Relaxed structures from a DFT study of these cases:
- the reaction Ti(OCH3)3* + CH3OH(g) → Ti(OCH3)4* + H* (on O) at a top Ti atom (originally bonded to 5 O) on bare anatase TiO2(101)
- the reaction Ti(OCH3)4* + 4 H* (on O) → Ti vacancy holding 4 H + Ti(OCH3)4(g) at a top Ti atom (originally bonded to 5 O) on bare anatase TiO2(101)
- the reaction Ti* + 4 CH3OH(g) → Ti vacancy holding 4 H + Ti(OCH3)4(g) at a top Ti atom (originally bonded to 5 O) on bare anatase TiO2(101)
- the etch reaction TiO2(s) + 4 CH3OH(g) → Ti(OCH3)4(g) + 2 H2O(g) of bulk TiO2 (I41/amd)
- a top Ti atom (originally bonded to 5 O) carrying 3 OCH3 (the surface has 3 H on its O atoms) on bare anatase TiO2(101)
- a top Ti atom (originally bonded to 5 O) carrying 4 OCH3 (the surface has 4 H on its O atoms) on bare anatase TiO2(101)

They can include metastable forms and reference structures, such as a clean host or a free molecule. Learned potentials proposed many of the starting structures, and made any amorphous part.

A slab (C4H16O132Ti64), relaxed in r2SCAN+rVV10 with the first 48 atoms held:
216
Lattice="12.7285 0 0 -3.7716 12.1569 0 0 0 32.5" pbc="T T F"
O 11.499 0.903 6
O 6.255 2.423 6
O 1.01 3.942 6
O 8.494 5.462 6
O 3.249 6.982 6
O -1.995 8.501 6
O 5.488 10.021 6
O 0.244 11.54 6
O 8.688 0.63 6.66
O 3.443 2.15 6.66
O 10.927 3.67 6.66
O 5.682 5.189 6.66
O 0.438 6.709 6.66
O 7.922 8.229 6.66
O 2.677 9.748 6.66
O -2.568 11.268 6.66
Ti 2.732 0.33 6.878
Ti 10.216 1.849 6.878
Ti 4.971 3.369 6.878
Ti -0.273 4.889 6.878
Ti 7.211 6.408 6.878
Ti 1.966 7.928 6.878
Ti 9.45 9.448 6.878
Ti 4.205 10.967 6.878
Ti 12.449 0.203 7.408
O 1.151 1.494 7.402
Ti 7.205 1.722 7.408
O 8.635 3.014 7.402
Ti 1.96 3.242 7.408
O 3.39 4.533 7.402
Ti 9.444 4.762 7.408
O -1.854 6.053 7.402
Ti 4.199 6.281 7.408
O 5.63 7.573 7.402
Ti -1.045 7.801 7.408
O 0.385 9.092 7.402
Ti 6.439 9.32 7.408
O 7.869 10.612 7.402
Ti 1.194 10.84 7.408
O 2.624 12.132 7.402
O 10.98 1.286 8.378
O 5.735 2.806 8.378
O 0.491 4.326 8.378
O 7.974 5.845 8.378
O 2.73 7.365 8.378
O -2.515 8.884 8.378
O 4.969 10.404 8.378
O -0.276 11.924 8.378
O 2.298 2.992 9.441
O 4.538 6.034 9.446
O -3.712 12.109 9.441
O 7.556 1.466 9.457
O 9.789 4.508 9.453
O -0.695 7.548 9.462
O 6.778 9.07 9.456
O 1.544 10.579 9.466
Ti 11.38 0.993 10.318
Ti 6.15 2.494 10.316
Ti 0.893 4.033 10.315
Ti 8.379 5.548 10.324
Ti 3.127 7.073 10.317
Ti -2.101 8.582 10.325
Ti 5.365 10.111 10.313
Ti 0.153 11.606 10.31
O 4.703 1.219 10.374
O -0.551 2.75 10.38
O 6.941 4.261 10.379
O 1.69 5.79 10.383
O 9.176 7.306 10.382
O 3.931 8.824 10.388
O -1.306 10.337 10.38
O 6.169 11.864 10.381
O 2.372 0.593 10.911
O 4.612 3.631 10.906
O -0.631 5.156 10.939
O 6.853 6.673 10.924
O 9.091 9.71 10.919
O 3.849 11.229 10.948
Ti 8.435 0.818 11.021
O 9.86 2.114 10.951
Ti 3.188 2.33 10.968
Ti 10.666 3.866 10.995
Ti 5.426 5.368 10.971
Ti 0.177 6.9 11.017
O 1.61 8.189 10.961
Ti 7.671 8.418 10.99
Ti -2.816 11.46 10.969
Ti 2.43 9.931 11.059
O 12.239 0.357 11.834
O 6.992 1.869 11.848
O 1.751 3.406 11.834
O 9.234 4.926 11.847
O 3.987 6.44 11.844
O -1.26 7.95 11.857
O 6.217 9.484 11.854
O 0.982 10.999 11.851
O 3.523 2.1 12.922
O 5.756 5.128 12.928
O -2.498 11.203 12.93
O 8.769 0.558 12.987
O 11.014 3.639 12.966
O 0.513 6.641 12.997
O 7.989 8.182 12.96
O 2.758 9.696 13.012
Ti 12.574 0.121 13.783
Ti 7.343 1.604 13.808
Ti 2.081 3.16 13.779
O 8.145 3.37 13.847
Ti 9.561 4.667 13.821
Ti 4.308 6.201 13.775
Ti -0.901 7.711 13.83
Ti 6.521 9.256 13.775
Ti 1.351 10.72 13.797
O 5.914 0.321 13.88
O 0.65 1.871 13.85
O 2.893 4.905 13.88
O 10.382 6.42 13.891
O 5.112 7.952 13.894
O -0.112 9.452 13.854
O 7.369 10.981 13.887
O 11.068 1.241 14.384
Ti 4.373 1.446 14.435
O 5.812 2.738 14.385
O 0.578 4.264 14.449
Ti 6.617 4.479 14.433
O 8.053 5.782 14.409
O -2.435 8.829 14.426
Ti -1.626 10.594 14.446
O -0.206 11.871 14.369
Ti -0.871 2.987 14.482
O 2.813 7.288 14.468
Ti 8.87 7.541 14.464
O 5.06 10.345 14.523
Ti 1.372 6.016 14.551
Ti 5.877 12.104 14.568
Ti 3.631 9.026 14.682
O 2.957 2.486 15.302
O 5.229 5.543 15.309
O 7.411 8.585 15.342
O -3.022 11.643 15.317
O 8.2 1.004 15.368
O 10.417 4.005 15.368
O -0.025 7.103 15.393
O 2.108 10.105 15.401
O 4.746 1.163 16.395
O -0.506 2.69 16.431
O 7.008 4.147 16.394
O 9.242 7.245 16.412
O -1.2 10.319 16.408
O 1.728 5.706 16.5
O 3.864 8.778 16.527
O 6.327 11.978 16.476
O 1.865 0.985 17.334
Ti 3.312 2.284 17.298
O 4.057 4.017 17.274
Ti 5.552 5.316 17.265
O 6.568 6.859 17.343
Ti 7.515 8.366 17.253
Ti 2.602 9.834 17.303
O 8.588 10.159 17.296
Ti -2.671 11.39 17.333
O 3.274 11.625 17.268
Ti 8.511 0.679 17.364
Ti 10.736 3.75 17.407
O -1.185 5.554 17.389
Ti 0.316 6.823 17.427
O 9.343 2.466 17.507
O 1.156 8.556 17.539
H 4.006 7.306 17.677
Ti 10.036 6.67 17.846
Ti 5.491 0.601 17.908
Ti 0.297 2.148 17.917
Ti 7.717 3.618 17.926
Ti -0.453 9.757 17.92
Ti 2.508 5.113 18.047
O 4.042 6.388 18.02
Ti 7.182 11.253 17.994
O 9.25 4.899 18.143
O -1.202 7.921 18.138
O 6.286 9.489 18.057
O 12.371 0.354 18.213
O 7.043 1.795 18.166
O 1.811 3.32 18.171
O 1.013 10.987 18.176
O 4.242 1.638 18.77
O 11.735 3.103 18.806
O 6.374 4.516 18.773
O -1.785 10.651 18.785
O 5.449 11.904 18.769
O 1.206 6.105 18.864
O 8.743 7.807 18.85
O 3.464 9.596 19.124
H 9.027 8.578 19.359
H 4.54 4.631 19.827
Ti 5.35 10.043 19.837
H 2.385 7.987 19.896
O 7.307 10.713 19.949
H 3.507 3.533 20.019
O 3.584 4.497 19.961
H 6.515 6.772 19.957
C 2.635 9.018 20.152
H 1.716 9.605 20.248
O 5.623 8.494 20.644
H 10.937 0.441 20.825
H 8.421 0.882 20.818
C 6.084 7.194 20.867
C 7.696 11.647 20.946
H 8.771 11.829 20.86
H 6.847 0.09 21.035
H 3.158 9.04 21.106
H 5.248 6.568 21.198
O 4.71 11.016 21.221
C 7.888 0.114 21.387
H 6.846 7.204 21.652
H 7.469 11.24 21.933
H 7.885 0.381 22.447

A slab (C4H16O132Ti64), relaxed in r2SCAN+rVV10 with the first 48 atoms held:
216
Lattice="12.7285 0 0 -3.7716 12.1569 0 0 0 32.5" pbc="T T F"
O 11.499 0.903 6
O 6.255 2.423 6
O 1.01 3.942 6
O 8.494 5.462 6
O 3.249 6.982 6
O -1.995 8.501 6
O 5.488 10.021 6
O 0.244 11.54 6
O 8.688 0.63 6.66
O 3.443 2.15 6.66
O 10.927 3.67 6.66
O 5.682 5.189 6.66
O 0.438 6.709 6.66
O 7.922 8.229 6.66
O 2.677 9.748 6.66
O -2.568 11.268 6.66
Ti 2.732 0.33 6.878
Ti 10.216 1.849 6.878
Ti 4.971 3.369 6.878
Ti -0.273 4.889 6.878
Ti 7.211 6.408 6.878
Ti 1.966 7.928 6.878
Ti 9.45 9.448 6.878
Ti 4.205 10.967 6.878
Ti 12.449 0.203 7.408
O 1.151 1.494 7.402
Ti 7.205 1.722 7.408
O 8.635 3.014 7.402
Ti 1.96 3.242 7.408
O 3.39 4.533 7.402
Ti 9.444 4.762 7.408
O -1.854 6.053 7.402
Ti 4.199 6.281 7.408
O 5.63 7.573 7.402
Ti -1.045 7.801 7.408
O 0.385 9.092 7.402
Ti 6.439 9.32 7.408
O 7.869 10.612 7.402
Ti 1.194 10.84 7.408
O 2.624 12.132 7.402
O 10.98 1.286 8.378
O 5.735 2.806 8.378
O 0.491 4.326 8.378
O 7.974 5.845 8.378
O 2.73 7.365 8.378
O -2.515 8.884 8.378
O 4.969 10.404 8.378
O -0.276 11.924 8.378
O 2.298 2.992 9.441
O 4.538 6.033 9.444
O -3.711 12.109 9.441
O 7.555 1.467 9.458
O 9.79 4.51 9.454
O -0.694 7.546 9.465
O 6.778 9.072 9.452
O 1.545 10.58 9.464
Ti 11.382 0.992 10.318
Ti 6.15 2.497 10.316
Ti 0.892 4.033 10.316
Ti 8.379 5.55 10.323
Ti 3.127 7.074 10.318
Ti -2.101 8.578 10.324
Ti 5.369 10.109 10.321
Ti 0.149 11.606 10.311
O 4.704 1.219 10.376
O -0.551 2.751 10.379
O 6.94 4.261 10.378
O 1.69 5.788 10.385
O 9.179 7.304 10.383
O 3.929 8.825 10.385
O -1.305 10.335 10.38
O 6.17 11.865 10.383
O 2.373 0.592 10.909
O 9.861 2.115 10.949
O 4.612 3.632 10.907
O -0.63 5.155 10.941
O 6.852 6.673 10.918
O 9.091 9.71 10.917
O 3.849 11.23 10.949
Ti 8.437 0.818 11.019
Ti 3.189 2.329 10.966
Ti 10.666 3.865 10.995
Ti 5.425 5.371 10.968
Ti 0.18 6.898 11.023
O 1.61 8.188 10.963
Ti 7.665 8.422 10.986
Ti 2.431 9.933 11.048
Ti -2.818 11.457 10.969
O 12.245 0.36 11.834
O 6.992 1.873 11.849
O 1.749 3.4 11.835
O 9.23 4.923 11.85
O 3.989 6.443 11.842
O 6.219 9.48 11.85
O -1.257 7.947 11.86
O 0.981 10.995 11.851
O 3.523 2.096 12.922
O 5.758 5.13 12.927
O 7.992 8.177 12.948
O -2.494 11.202 12.929
O 8.773 0.568 12.984
O 11.011 3.637 12.966
O 0.516 6.636 13.006
O 2.761 9.696 13.005
Ti 12.581 0.118 13.785
Ti 7.343 1.609 13.803
Ti 2.08 3.159 13.776
Ti 9.562 4.676 13.818
Ti 4.302 6.197 13.78
Ti -0.905 7.7 13.825
Ti 6.551 9.249 13.805
Ti 1.348 10.714 13.795
O 5.915 0.32 13.875
O 0.657 1.868 13.857
O 8.142 3.373 13.863
O 2.883 4.904 13.87
O 10.385 6.415 13.891
O 5.127 7.941 13.912
O -0.105 9.443 13.861
O 7.376 10.987 13.879
O 11.07 1.24 14.38
Ti 4.379 1.439 14.427
O 5.813 2.735 14.396
Ti 6.608 4.487 14.43
O 8.048 5.786 14.412
O -2.431 8.826 14.415
Ti -1.625 10.584 14.445
O -0.204 11.865 14.363
Ti -0.872 2.985 14.481
O 0.579 4.259 14.458
O 2.813 7.287 14.472
Ti 8.853 7.553 14.464
O 5.068 10.35 14.499
Ti 1.376 6.011 14.568
Ti 5.881 12.102 14.56
Ti 3.646 9.03 14.65
O 2.973 2.495 15.304
O 5.19 5.515 15.309
O 7.446 8.606 15.336
O -3.022 11.628 15.32
O 8.193 0.992 15.364
O 10.425 4.01 15.367
O -0.032 7.087 15.402
O 2.12 10.096 15.399
O 4.737 1.134 16.393
O -0.513 2.671 16.426
O 6.981 4.188 16.403
O 9.241 7.266 16.401
O -1.187 10.313 16.404
O 1.73 5.696 16.526
O 3.928 8.798 16.498
O 6.326 11.976 16.474
H 5.536 7.636 16.836
O 6.251 7.073 17.204
Ti 8.508 0.698 17.345
O 1.882 0.966 17.314
Ti 3.295 2.248 17.282
O 4.065 4.021 17.294
Ti 5.478 5.237 17.302
Ti 2.624 9.8 17.282
O 8.602 10.129 17.299
Ti -2.645 11.388 17.341
O 3.28 11.613 17.298
Ti 10.748 3.775 17.392
O -1.169 5.53 17.422
Ti 0.281 6.807 17.405
Ti 7.73 8.431 17.376
O 9.331 2.473 17.482
O 1.167 8.542 17.519
Ti 5.496 0.584 17.904
Ti 0.268 2.127 17.92
Ti 7.74 3.633 17.906
Ti 9.979 6.716 17.892
Ti -0.434 9.749 17.916
Ti 7.14 11.261 18.019
O 7.028 1.817 18.141
O 1.796 3.284 18.145
O 9.254 4.881 18.119
Ti 2.432 5.089 18.118
O -1.205 7.927 18.113
O 6.328 9.518 18.105
O 12.39 0.324 18.205
O 4.008 6.283 18.249
O 1.038 10.968 18.191
H 3.983 7.248 18.321
O 4.238 1.639 18.762
O 11.725 3.079 18.804
O 6.423 4.603 18.763
O 8.651 7.662 18.757
O -1.748 10.677 18.776
O 5.455 11.943 18.766
O 1.166 6.099 18.892
O 3.5 9.442 19.089
H 1.95 8.266 19.82
Ti 5.353 10.04 19.847
H 3.638 3.381 19.901
O 3.429 4.325 20.017
O 7.263 10.775 19.995
H 4.295 4.752 20.085
H 6.482 6.696 20.245
C 2.637 9.037 20.172
H 2.073 9.896 20.544
O 5.685 8.533 20.717
H 10.86 0.524 20.817
H 8.332 0.895 20.785
H 6.745 0.107 20.888
H 8.696 11.918 20.913
C 6.515 7.45 21.037
H 3.238 8.629 20.984
C 7.62 11.735 20.975
H 7.548 7.791 21.139
O 4.592 11.024 21.159
C 7.762 0.12 21.305
H 6.179 7.008 21.981
H 7.372 11.352 21.967
H 7.689 0.37 22.368

A slab (C4H16O132Ti64), relaxed in r2SCAN+rVV10 with the first 48 atoms held:
216
Lattice="12.7285 0 0 -3.7716 12.1569 0 0 0 32.5" pbc="T T F"
O 11.499 0.903 6
O 6.255 2.423 6
O 1.01 3.942 6
O 8.494 5.462 6
O 3.249 6.982 6
O -1.995 8.501 6
O 5.488 10.021 6
O 0.244 11.54 6
O 8.688 0.63 6.66
O 3.443 2.15 6.66
O 10.927 3.67 6.66
O 5.682 5.189 6.66
O 0.438 6.709 6.66
O 7.922 8.229 6.66
O 2.677 9.748 6.66
O -2.568 11.268 6.66
Ti 2.732 0.33 6.878
Ti 10.216 1.849 6.878
Ti 4.971 3.369 6.878
Ti -0.273 4.889 6.878
Ti 7.211 6.408 6.878
Ti 1.966 7.928 6.878
Ti 9.45 9.448 6.878
Ti 4.205 10.967 6.878
Ti 12.449 0.203 7.408
O 1.151 1.494 7.402
Ti 7.205 1.722 7.408
O 8.635 3.014 7.402
Ti 1.96 3.242 7.408
O 3.39 4.533 7.402
Ti 9.444 4.762 7.408
O -1.854 6.053 7.402
Ti 4.199 6.281 7.408
O 5.63 7.573 7.402
Ti -1.045 7.801 7.408
O 0.385 9.092 7.402
Ti 6.439 9.32 7.408
O 7.869 10.612 7.402
Ti 1.194 10.84 7.408
O 2.624 12.132 7.402
O 10.98 1.286 8.378
O 5.735 2.806 8.378
O 0.491 4.326 8.378
O 7.974 5.845 8.378
O 2.73 7.365 8.378
O -2.515 8.884 8.378
O 4.969 10.404 8.378
O -0.276 11.924 8.378
O 2.297 2.992 9.44
O 4.539 6.034 9.443
O -3.712 12.109 9.442
O 7.557 1.467 9.458
O 9.79 4.509 9.455
O -0.695 7.548 9.461
O 6.778 9.071 9.456
O 1.545 10.579 9.466
Ti 11.379 0.992 10.318
Ti 6.154 2.493 10.315
Ti 0.889 4.03 10.315
Ti 8.38 5.55 10.325
Ti 3.132 7.077 10.316
Ti -2.113 8.586 10.315
Ti 5.372 10.108 10.322
Ti 0.154 11.603 10.311
O 4.704 1.218 10.376
O -0.552 2.751 10.38
O 6.942 4.26 10.379
O 1.689 5.79 10.38
O 9.178 7.305 10.386
O 3.93 8.825 10.387
O -1.307 10.335 10.38
O 6.169 11.866 10.381
O 2.372 0.593 10.909
O 4.612 3.631 10.903
O -0.63 5.155 10.943
O 6.852 6.673 10.919
O 9.091 9.71 10.918
O 3.848 11.23 10.95
Ti 8.436 0.815 11.025
O 9.86 2.115 10.955
Ti 3.19 2.329 10.964
Ti 10.664 3.865 10.999
Ti 5.427 5.366 10.969
Ti 0.185 6.896 11.005
O 1.611 8.188 10.963
Ti 7.661 8.421 10.999
Ti -2.816 11.463 10.972
Ti 2.433 9.934 11.061
O 12.239 0.358 11.834
O 6.992 1.87 11.848
O 1.75 3.406 11.834
O 3.988 6.44 11.84
O 9.232 4.924 11.85
O -1.258 7.951 11.855
O 6.217 9.485 11.854
O 0.978 10.993 11.853
O 3.522 2.099 12.918
O 5.757 5.129 12.923
O -2.498 11.206 12.93
O 8.769 0.556 12.989
O 11.015 3.642 12.974
O 0.512 6.641 13.001
O 7.983 8.18 12.957
O 2.762 9.699 13.013
Ti 12.57 0.119 13.784
Ti 7.35 1.602 13.806
O 0.646 1.876 13.847
Ti 2.074 3.152 13.775
Ti 9.562 4.677 13.825
Ti 4.32 6.212 13.773
Ti -0.939 7.723 13.781
Ti 6.544 9.247 13.815
Ti 1.353 10.711 13.802
O 5.916 0.318 13.88
O 8.147 3.37 13.853
O 2.881 4.91 13.871
O 10.383 6.419 13.885
O 5.118 7.949 13.9
O -0.109 9.443 13.865
O 7.37 10.987 13.886
O 11.065 1.242 14.388
Ti 4.379 1.44 14.423
O 5.81 2.735 14.384
Ti 6.613 4.474 14.431
O 8.048 5.785 14.406
O -2.439 8.834 14.401
Ti -1.627 10.598 14.45
O -0.206 11.868 14.359
Ti -0.876 2.987 14.492
O 0.584 4.261 14.481
Ti 1.393 6.009 14.523
O 2.813 7.294 14.459
Ti 8.844 7.549 14.485
O 5.062 10.345 14.531
Ti 5.878 12.099 14.581
Ti 3.638 9.031 14.688
O 2.958 2.481 15.295
O 5.21 5.527 15.3
O 7.432 8.598 15.343
O -3.022 11.644 15.317
O 8.197 1.002 15.368
O 10.425 4.022 15.379
O -0.056 7.089 15.401
O 2.106 10.098 15.406
O 4.73 1.142 16.389
O -0.528 2.661 16.435
O 7.008 4.16 16.386
O 9.262 7.266 16.391
O -1.2 10.319 16.408
O 1.753 5.772 16.511
O 3.866 8.775 16.531
O 6.32 11.969 16.486
O 4.023 4.027 17.247
O 1.861 0.977 17.329
Ti 3.282 2.232 17.282
Ti 5.603 5.38 17.26
Ti 0.194 6.847 17.285
O 6.526 6.897 17.274
Ti 2.599 9.815 17.316
O 8.58 10.158 17.286
Ti -2.686 11.371 17.343
O 3.261 11.622 17.271
Ti 8.51 0.684 17.361
Ti 10.726 3.768 17.41
Ti 7.627 8.359 17.373
O 9.345 2.457 17.512
O -1.148 5.533 17.451
O 1.152 8.541 17.547
H 4.002 7.305 17.711
Ti 5.499 0.598 17.901
Ti 0.27 2.132 17.921
Ti 7.716 3.623 17.919
Ti 2.604 5.044 17.936
Ti 9.939 6.734 17.911
Ti -0.446 9.771 17.925
Ti 7.155 11.235 18.026
O 1.792 3.323 18.134
O 9.252 4.879 18.122
O 4.047 6.391 18.065
O -1.202 7.93 18.098
O 6.315 9.488 18.133
O 12.37 0.34 18.221
O 7.03 1.801 18.156
O 1.019 10.987 18.196
O 4.237 1.657 18.758
O 11.748 3.116 18.82
O 6.4 4.553 18.763
O 8.694 7.708 18.776
O -1.773 10.67 18.783
O 5.423 11.912 18.769
O 1.145 6.039 18.924
O 3.463 9.546 19.125
H 0.589 5.513 19.51
H 2.012 8.236 19.826
H 3.732 3.522 19.864
O 3.514 4.468 19.938
Ti 5.332 10.062 19.868
H 4.381 4.898 19.997
H 6.418 6.77 20.039
O 7.256 10.792 19.999
C 2.617 9.068 20.189
H 1.968 9.877 20.538
O 5.653 8.549 20.736
H 10.855 0.554 20.791
H 8.353 0.921 20.812
H 6.768 0.128 20.859
C 6.407 7.388 20.94
H 8.689 11.946 20.904
H 3.231 8.723 21.019
C 7.612 11.767 20.965
H 7.44 7.652 21.181
O 4.609 11.052 21.201
C 7.768 0.145 21.316
H 5.974 6.82 21.771
H 7.358 11.399 21.961
H 7.654 0.404 22.373

A slab (C4H16O132Ti64), relaxed in r2SCAN+rVV10 with the first 48 atoms held:
216
Lattice="12.7285 0 0 -3.7716 12.1569 0 0 0 32.5" pbc="T T F"
O 11.499 0.903 6
O 6.255 2.423 6
O 1.01 3.942 6
O 8.494 5.462 6
O 3.249 6.982 6
O -1.995 8.501 6
O 5.488 10.021 6
O 0.244 11.54 6
O 8.688 0.63 6.66
O 3.443 2.15 6.66
O 10.927 3.67 6.66
O 5.682 5.189 6.66
O 0.438 6.709 6.66
O 7.922 8.229 6.66
O 2.677 9.748 6.66
O -2.568 11.268 6.66
Ti 2.732 0.33 6.878
Ti 10.216 1.849 6.878
Ti 4.971 3.369 6.878
Ti -0.273 4.889 6.878
Ti 7.211 6.408 6.878
Ti 1.966 7.928 6.878
Ti 9.45 9.448 6.878
Ti 4.205 10.967 6.878
Ti 12.449 0.203 7.408
O 1.151 1.494 7.402
Ti 7.205 1.722 7.408
O 8.635 3.014 7.402
Ti 1.96 3.242 7.408
O 3.39 4.533 7.402
Ti 9.444 4.762 7.408
O -1.854 6.053 7.402
Ti 4.199 6.281 7.408
O 5.63 7.573 7.402
Ti -1.045 7.801 7.408
O 0.385 9.092 7.402
Ti 6.439 9.32 7.408
O 7.869 10.612 7.402
Ti 1.194 10.84 7.408
O 2.624 12.132 7.402
O 10.98 1.286 8.378
O 5.735 2.806 8.378
O 0.491 4.326 8.378
O 7.974 5.845 8.378
O 2.73 7.365 8.378
O -2.515 8.884 8.378
O 4.969 10.404 8.378
O -0.276 11.924 8.378
O 9.783 4.51 9.447
O -0.704 7.551 9.449
O 7.551 1.47 9.454
O 2.307 2.989 9.454
O 4.543 6.027 9.453
O 6.781 9.067 9.46
O 1.537 10.585 9.454
O -3.705 12.108 9.452
Ti 11.391 0.989 10.323
Ti 6.145 2.502 10.307
Ti 0.906 4.02 10.324
Ti 8.372 5.548 10.321
Ti 3.133 7.06 10.325
Ti -2.113 8.592 10.321
Ti 5.372 10.106 10.316
Ti 0.14 11.622 10.293
O 4.7 1.226 10.376
O -0.543 2.744 10.381
O 6.936 4.264 10.382
O 1.693 5.782 10.384
O 9.168 7.31 10.38
O 3.934 8.821 10.387
O -1.314 10.346 10.378
O 6.176 11.859 10.383
O 2.374 0.597 10.935
O 9.86 2.113 10.928
O 4.614 3.631 10.933
O -0.633 5.152 10.92
O 6.851 6.671 10.945
O 1.606 8.188 10.934
O 9.09 9.713 10.94
O 3.849 11.23 10.926
Ti 8.446 0.811 11.011
Ti 3.188 2.337 11.006
Ti 10.671 3.864 10.982
Ti 5.418 5.375 10.997
Ti 0.174 6.897 10.986
Ti 7.667 8.418 11.003
Ti 2.437 9.923 11.031
Ti -2.818 11.464 10.994
O 6.993 1.875 11.843
O 9.235 4.926 11.839
O 3.989 6.436 11.85
O -1.265 7.956 11.841
O 0.975 11.014 11.832
O 12.239 0.36 11.851
O 1.754 3.393 11.851
O 6.219 9.483 11.857
O 11 3.618 12.945
O 8.774 0.564 12.969
O 3.537 2.094 12.976
O 5.751 5.124 12.968
O 0.497 6.644 12.951
O 7.989 8.184 12.979
O 2.742 9.711 12.968
O -2.492 11.21 12.962
Ti 1.321 10.762 13.728
Ti 12.586 0.117 13.812
Ti 7.327 1.63 13.76
Ti 2.109 3.133 13.824
O 8.129 3.387 13.85
Ti 9.552 4.67 13.8
Ti 4.319 6.175 13.823
Ti -0.921 7.725 13.807
Ti 6.531 9.249 13.792
O -0.127 9.471 13.831
O 5.908 0.34 13.879
O 0.669 1.853 13.881
O 2.899 4.888 13.881
O 10.366 6.431 13.869
O 5.128 7.938 13.895
O 7.376 10.979 13.893
O 11.072 1.234 14.411
O 5.821 2.739 14.447
O 0.569 4.264 14.393
O 8.049 5.786 14.426
O 2.796 7.29 14.399
O -2.432 8.828 14.449
O -0.203 11.88 14.41
Ti 4.379 1.458 14.533
Ti -0.867 2.995 14.463
Ti 6.605 4.497 14.497
Ti 1.359 6.017 14.47
Ti 8.866 7.538 14.491
O 5.05 10.352 14.46
Ti -1.618 10.592 14.485
Ti 3.639 9.013 14.607
Ti 5.886 12.093 14.55
O 8.217 1.032 15.325
O 10.44 4.022 15.333
O -0.024 7.096 15.344
O 2.089 10.125 15.338
O 2.974 2.5 15.37
O 5.196 5.54 15.366
O 7.414 8.604 15.373
O -3.042 11.619 15.361
O -0.466 2.724 16.412
O 7.009 4.203 16.439
O 1.724 5.685 16.419
O 9.237 7.232 16.42
O 3.847 8.787 16.431
O -1.196 10.317 16.432
O 4.768 1.134 16.496
O 6.257 11.901 16.494
Ti 2.542 9.834 17.133
Ti 8.467 0.76 17.235
O 3.304 11.623 17.233
O -1.176 5.563 17.334
Ti 7.505 8.397 17.3
O 1.897 0.971 17.4
Ti 3.367 2.227 17.439
O 9.355 2.513 17.386
Ti 10.77 3.763 17.367
O 4.081 3.989 17.414
Ti 5.581 5.325 17.41
Ti 0.309 6.834 17.387
O 6.524 6.89 17.419
O 1.139 8.548 17.443
O 8.578 10.148 17.45
Ti -2.701 11.392 17.371
Ti 10.043 6.658 17.845
Ti 0.298 2.133 17.908
Ti 7.768 3.643 17.939
Ti 2.461 5.07 17.917
Ti -0.452 9.751 17.943
Ti 5.561 0.551 18.021
O 12.352 0.362 18.137
O 7.064 1.832 18.109
O 6.279 9.51 18.061
Ti 7.069 11.231 18.084
O 1.816 3.309 18.221
O 9.298 4.904 18.172
O -1.188 7.912 18.151
O 1.069 10.921 18.208
O 4.007 6.255 18.262
H 3.937 7.217 18.328
H 4.58 9.463 18.633
O 9.256 0.073 18.796
O 11.724 3.095 18.783
O 6.479 4.546 18.831
O 1.214 6.094 18.794
O -1.775 10.642 18.816
O 4.282 1.546 18.872
O 8.78 7.805 18.877
O 3.631 9.469 18.92
H 9.203 8.591 19.25
H 3.494 10.29 19.489
O 7.116 11.205 20.106
O 3.344 11.742 20.208
H 9.799 2.816 20.341
H 9.091 10.812 20.546
Ti 5.255 11.872 20.659
H 8.046 2.817 20.76
H 5.685 8.775 20.934
H 7.951 9.481 20.902
C 8.09 10.567 20.914
H 1.434 11.346 20.885
C 9.061 2.605 21.122
C 2.398 11.685 21.276
O 9.153 1.26 21.546
H 6.037 0.523 21.713
H 4.191 8.75 21.891
C 5.211 9.145 21.852
O 5.188 10.55 21.891
H 7.997 10.914 21.946
H 9.259 3.258 21.975
H 2.73 11.001 22.061
H 5.768 8.764 22.712
